Relaxed structures: F-43m BP(110) on Ia-3 Y2O3(110)

6 cells of BP(110) on 1 of Y2O3(110), with [1-10] along [1-1-1]; the film is strained by −4.5% and −4.5% in the plane and +1.7% along its normal. The learned potential PET-MAD placed the film on the substrate, for up to three pairs of terminations. DFT then relaxed up to 6 Å on each side of the interface, with the rest of the substrate held and the rest of the film rigid, and the same atoms of each slab alone.

The strained slab of F-43m BP(110) alone (84 B and 84 P atoms), relaxed in r2SCAN+rVV10:
168
Lattice="9.167 0 0 -3.0557 8.6428 0 0 0 35.84" pbc="T T F"
P 0.185 3.868 7.099
P 3.241 3.867 7.1
P 6.297 3.868 7.1
P -2.87 8.19 7.1
P 0.186 8.189 7.1
P 3.241 8.19 7.099
B 1.713 2.913 7.637
B 4.769 2.913 7.637
B 7.825 2.913 7.637
B -1.342 7.235 7.637
B 1.714 7.235 7.637
B 4.769 7.235 7.637
B 0.186 0.457 8.935
B 3.241 0.457 8.935
B 6.296 0.457 8.934
B 0.185 4.779 8.934
B 3.241 4.778 8.935
B 6.296 4.779 8.935
P 1.713 1.57 8.965
P 4.769 1.57 8.965
P 7.824 1.569 8.965
P -1.343 5.891 8.965
P 1.713 5.891 8.965
P 4.769 5.891 8.965
B 1.712 2.614 10.612
B 4.768 2.614 10.612
B 7.824 2.614 10.612
P 0.184 3.729 10.578
P 3.239 3.728 10.578
P 6.296 3.729 10.578
B -1.344 6.935 10.612
B 1.713 6.936 10.612
B 4.768 6.936 10.612
P 0.184 8.05 10.577
P 3.24 8.051 10.578
P 6.296 8.05 10.578
B 0.184 0.45 12.218
B 3.24 0.449 12.218
B 6.296 0.45 12.218
P 1.712 1.561 12.227
P 4.768 1.561 12.226
P 7.824 1.561 12.226
B 0.184 4.771 12.218
B 3.24 4.771 12.218
B 6.295 4.771 12.218
P -1.344 5.882 12.226
P 1.712 5.883 12.226
P 4.767 5.882 12.226
B 1.711 2.609 13.848
B 4.767 2.609 13.848
B 7.822 2.609 13.848
P 0.184 3.723 13.848
P 3.24 3.723 13.848
P 6.295 3.723 13.848
B -1.345 6.931 13.848
B 1.711 6.931 13.848
B 4.767 6.931 13.848
P 0.184 8.044 13.848
P 3.24 8.044 13.848
P 6.295 8.044 13.848
B 0.183 0.448 15.476
B 3.239 0.448 15.476
B 6.295 0.448 15.476
P 1.712 1.562 15.476
P 4.768 1.562 15.476
P 7.823 1.562 15.476
B 0.183 4.77 15.476
B 3.239 4.77 15.476
B 6.295 4.77 15.476
P -1.344 5.884 15.476
P 1.712 5.884 15.476
P 4.768 5.884 15.476
B 1.711 2.609 17.104
B 4.767 2.609 17.104
B 7.822 2.609 17.104
P 0.184 3.723 17.104
P 3.24 3.723 17.104
P 6.295 3.723 17.104
B -1.345 6.931 17.104
B 1.711 6.931 17.104
B 4.767 6.931 17.104
P 0.184 8.044 17.104
P 3.24 8.044 17.104
P 6.295 8.044 17.104
B 0.183 0.448 18.732
B 3.239 0.448 18.732
B 6.295 0.448 18.732
P 1.712 1.562 18.732
P 4.768 1.562 18.732
P 7.823 1.562 18.732
B 0.183 4.77 18.732
B 3.239 4.77 18.732
B 6.295 4.77 18.732
P -1.344 5.884 18.732
P 1.712 5.884 18.732
P 4.768 5.884 18.732
B 1.711 2.609 20.361
B 4.767 2.609 20.361
B 7.822 2.609 20.361
P 0.184 3.723 20.361
P 3.24 3.723 20.361
P 6.295 3.723 20.361
B -1.345 6.931 20.361
B 1.711 6.931 20.361
B 4.767 6.931 20.361
P 0.184 8.044 20.361
P 3.24 8.044 20.361
P 6.295 8.044 20.361
B 0.183 0.448 21.989
B 3.239 0.448 21.989
B 6.295 0.448 21.989
P 1.712 1.562 21.989
P 4.768 1.562 21.989
P 7.823 1.562 21.989
B 0.183 4.77 21.989
B 3.239 4.77 21.989
B 6.295 4.77 21.989
P -1.344 5.884 21.989
P 1.712 5.884 21.989
P 4.768 5.884 21.989
B 1.711 2.609 23.617
B 4.767 2.609 23.617
B 7.822 2.609 23.617
P 0.184 3.723 23.617
P 3.24 3.723 23.617
P 6.295 3.723 23.617
B -1.345 6.931 23.617
B 1.711 6.931 23.617
B 4.767 6.931 23.617
P 0.184 8.044 23.617
P 3.24 8.044 23.617
P 6.295 8.044 23.617
B 0.185 0.45 25.229
B 3.24 0.45 25.229
B 6.296 0.45 25.229
B 0.185 4.771 25.229
B 3.24 4.771 25.229
B 6.296 4.771 25.229
P 1.713 1.569 25.256
P 4.768 1.569 25.256
P 7.824 1.569 25.256
P -1.343 5.89 25.256
P 1.713 5.89 25.256
P 4.768 5.89 25.256
B 1.711 2.615 26.911
B 4.766 2.615 26.911
B 7.822 2.615 26.911
P 0.182 3.729 26.869
P 3.238 3.729 26.869
P 6.294 3.729 26.869
B -1.345 6.937 26.911
B 1.711 6.937 26.911
B 4.766 6.937 26.911
P 0.182 8.05 26.869
P 3.238 8.05 26.869
P 6.294 8.05 26.869
B 0.181 0.742 28.195
B 3.237 0.742 28.195
B 6.292 0.742 28.195
B 0.181 5.064 28.195
B 3.237 5.064 28.195
B 6.292 5.064 28.195
P 1.709 1.684 28.722
P 4.764 1.684 28.722
P 7.82 1.684 28.722
P -1.347 6.005 28.722
P 1.709 6.005 28.722
P 4.764 6.005 28.722

The interface (84 B, 60 O, 84 P and 40 Y atoms), relaxed in r2SCAN+rVV10:
268
Lattice="9.167 0 0 -3.0557 8.6428 0 0 0 56" pbc="T T F"
O 3.828 2.338 7.445
O 0.858 4.26 7.382
Y 4.315 0.217 7.571
O 6.652 5.924 7.601
O 2.449 6.985 7.643
Y 1.542 2.227 7.75
Y 4.61 6.529 7.777
Y -1.24 4.171 7.925
O 2.268 0.02 7.989
O -0.659 1.963 7.953
Y 1.724 5.346 9.092
O 5.252 7.834 9.326
O 5.252 0.819 9.391
O 4.039 5.229 9.368
Y -1.715 7.266 9.401
Y 4.409 2.998 9.481
O 6.603 3.384 9.623
O -0.465 5.402 9.625
Y 7.477 1.26 9.729
O 2.087 3.108 9.668
O -0.732 8.544 11.038
O 2.057 6.441 11.113
Y 4.379 6.633 11.159
O -0.462 2.312 11.305
Y 4.58 0.002 11.391
Y -1.515 4.332 11.377
O 6.586 6.342 11.439
Y 1.736 2.026 11.608
O 4.054 2.213 11.609
O 6.852 0.077 11.701
Y -1.329 7.422 12.998
O 6.584 3.242 13.077
O 4.05 5.587 13.086
Y 7.838 1.361 13.241
O -0.473 5.26 13.159
Y 1.726 5.683 13.241
O 2.061 3.468 13.324
O 0.862 0.806 13.405
O 0.861 7.841 13.397
Y 4.385 3.381 13.485
O 3.917 8.638 14.793
Y 7.441 4.462 14.869
O -2.329 6.713 14.875
O 3.783 1.839 15.031
Y 1.528 2.161 15.112
Y 4.583 6.482 15.112
O -0.727 2.482 15.194
O 5.25 4.326 15.432
O 2.329 6.251 15.35
Y 1.726 8.502 15.356
Y 7.838 0.94 16.74
O 2.194 3.515 16.82
O -0.862 5.123 16.828
O 0.994 0.853 16.901
Y 4.385 2.96 16.984
Y -1.726 7.282 16.984
O 5.638 1.08 17.148
O 5.117 7.377 17.139
O 0.473 7.704 17.066
Y 1.329 5.542 17.227
O 5.385 4.231 18.536
O 8.173 2.119 18.617
Y 1.329 2.301 18.612
O 2.583 6.624 18.773
Y 4.583 0 18.855
O 3.529 2.018 18.936
Y -1.528 4.321 18.855
Y 4.782 6.342 19.098
O -2.061 6.524 19.093
O 0.727 4.412 19.174
Y 4.754 3.107 20.462
O 5.643 0.931 20.625
O 1.001 1.258 20.568
O 0.463 7.56 20.565
Y 7.833 1.326 20.699
O 6.952 3.52 20.846
Y 1.728 5.689 20.761
O 5.152 7.78 20.789
O 3.913 5.147 20.88
Y -1.719 7.728 20.961
O 3.714 2.363 22.259
Y 4.402 0.141 22.366
O 0.788 4.426 22.423
Y 1.501 2.207 22.645
O 6.939 6.212 22.635
Y -1.42 4.135 22.738
Y 4.541 6.546 22.665
O 2.317 6.813 22.688
O 8.426 1.951 22.779
O 2.193 0.04 23.005
O 5.381 0.901 24.145
O 4.012 5.081 24.123
O 5.343 8.028 24.157
Y 4.367 2.958 24.293
O 6.557 3.379 24.304
Y 1.852 5.223 24.309
Y -1.823 7.385 24.395
Y 7.388 1.315 24.603
O 2.08 3.069 24.557
O 0.087 6.082 25.54
B -0.321 5.803 26.876
P -0.897 3.924 27.047
P 3.282 5.413 27.034
P 2.243 8.302 26.979
P 0.195 1.12 27.055
P 4.3 2.511 27.153
P -1.951 6.826 27.184
B 0.571 2.892 27.521
B 5.715 1.373 27.599
B 4.678 4.3 27.577
B 3.636 7.175 27.551
B -1.498 8.598 27.566
P 0.76 6.157 28.678
B 2.357 5.127 28.841
B 1.345 7.968 28.832
P 2.837 0.398 28.882
B 8.487 0.762 28.879
P 6.941 1.843 28.925
B 3.345 2.213 28.89
P 1.817 3.314 28.873
B 7.472 3.649 28.858
P 5.912 4.719 28.926
B 6.405 6.534 28.927
P 4.863 7.605 28.916
B -0.164 5.829 30.425
B 1.866 0.052 30.539
P 0.315 1.128 30.501
B 5.925 1.488 30.543
P 4.365 2.563 30.509
B 0.839 2.947 30.522
P -0.715 4.02 30.486
B 4.899 4.375 30.544
P 3.341 5.455 30.491
P -1.73 6.886 30.51
B 3.877 7.265 30.546
P 2.316 8.321 30.494
P 2.853 0.408 32.149
B 8.485 0.782 32.134
P 6.927 1.854 32.146
B 3.385 2.218 32.143
P 1.831 3.292 32.141
B 7.469 3.668 32.13
P 5.905 4.73 32.148
B 2.365 5.104 32.131
P 0.803 6.168 32.102
B 6.449 6.539 32.14
P 4.89 7.613 32.145
B 1.347 7.976 32.136
B 1.863 0.061 33.764
P 0.303 1.129 33.764
B 5.937 1.501 33.764
P 4.378 2.57 33.764
B 0.844 2.942 33.764
P -0.715 4.01 33.764
B 4.918 4.382 33.764
P 3.359 5.451 33.764
B -0.175 5.823 33.764
P -1.734 6.891 33.764
B 3.9 7.263 33.764
P 2.341 8.332 33.764
P 2.85 0.409 35.392
B 8.483 0.781 35.392
P 6.924 1.85 35.392
B 3.39 2.222 35.392
P 1.831 3.29 35.392
B 7.465 3.662 35.392
P 5.905 4.731 35.392
B 2.372 5.103 35.392
P 0.813 6.171 35.392
B 6.446 6.543 35.392
P 4.887 7.612 35.392
B 1.353 7.984 35.392
B 1.863 0.061 37.02
P 0.303 1.129 37.02
B 5.937 1.501 37.02
P 4.378 2.57 37.02
B 0.844 2.942 37.02
P -0.715 4.01 37.02
B 4.918 4.382 37.02
P 3.359 5.451 37.02
B -0.175 5.823 37.02
P -1.734 6.891 37.02
B 3.9 7.263 37.02
P 2.341 8.332 37.02
P 2.85 0.409 38.649
B 8.483 0.781 38.649
P 6.924 1.85 38.649
B 3.39 2.222 38.649
P 1.831 3.29 38.649
B 7.465 3.662 38.649
P 5.905 4.731 38.649
B 2.372 5.103 38.649
P 0.813 6.171 38.649
B 6.446 6.543 38.649
P 4.887 7.612 38.649
B 1.353 7.984 38.649
B 1.863 0.061 40.277
P 0.303 1.129 40.277
B 5.937 1.501 40.277
P 4.378 2.57 40.277
B 0.844 2.942 40.277
P -0.715 4.01 40.277
B 4.918 4.382 40.277
P 3.359 5.451 40.277
B -0.175 5.823 40.277
P -1.734 6.891 40.277
B 3.9 7.263 40.277
P 2.341 8.332 40.277
P 2.85 0.409 41.905
B 8.483 0.781 41.905
P 6.924 1.85 41.905
B 3.39 2.222 41.905
P 1.831 3.29 41.905
B 7.465 3.662 41.905
P 5.905 4.731 41.905
B 2.372 5.103 41.905
P 0.813 6.171 41.905
B 6.446 6.543 41.905
P 4.887 7.612 41.905
B 1.353 7.984 41.905
B 1.863 0.061 43.533
P 0.303 1.129 43.533
B 5.937 1.501 43.533
P 4.378 2.57 43.533
B 0.844 2.942 43.533
P -0.715 4.01 43.533
B 4.918 4.382 43.533
P 3.359 5.451 43.533
B -0.175 5.823 43.533
P -1.734 6.891 43.533
B 3.9 7.263 43.533
P 2.341 8.332 43.533
B 8.482 0.78 45.146
B 3.389 2.22 45.146
B 7.464 3.66 45.146
B 2.371 5.101 45.146
B 6.445 6.541 45.146
B 1.352 7.982 45.146
P 2.844 0.406 45.172
P 6.918 1.847 45.172
P 1.825 3.287 45.172
P 5.899 4.728 45.172
P 0.807 6.168 45.172
P 4.881 7.609 45.172
B 1.857 0.059 46.827
P 0.297 1.129 46.785
B 5.931 1.5 46.827
P 4.371 2.57 46.785
B 0.838 2.94 46.827
P -0.721 4.01 46.785
B 4.912 4.381 46.827
P 3.353 5.45 46.785
B -0.181 5.821 46.827
P -1.74 6.891 46.785
B 3.894 7.262 46.827
P 2.334 8.331 46.785
B 8.205 0.686 48.111
B 3.112 2.126 48.111
B 7.187 3.566 48.111
B 2.094 5.007 48.111
B 6.168 6.447 48.111
B 1.075 7.888 48.111
P 2.734 0.372 48.638
P 6.808 1.812 48.638
P 1.716 3.253 48.638
P 5.79 4.693 48.638
P 0.697 6.134 48.638
P 4.771 7.574 48.638
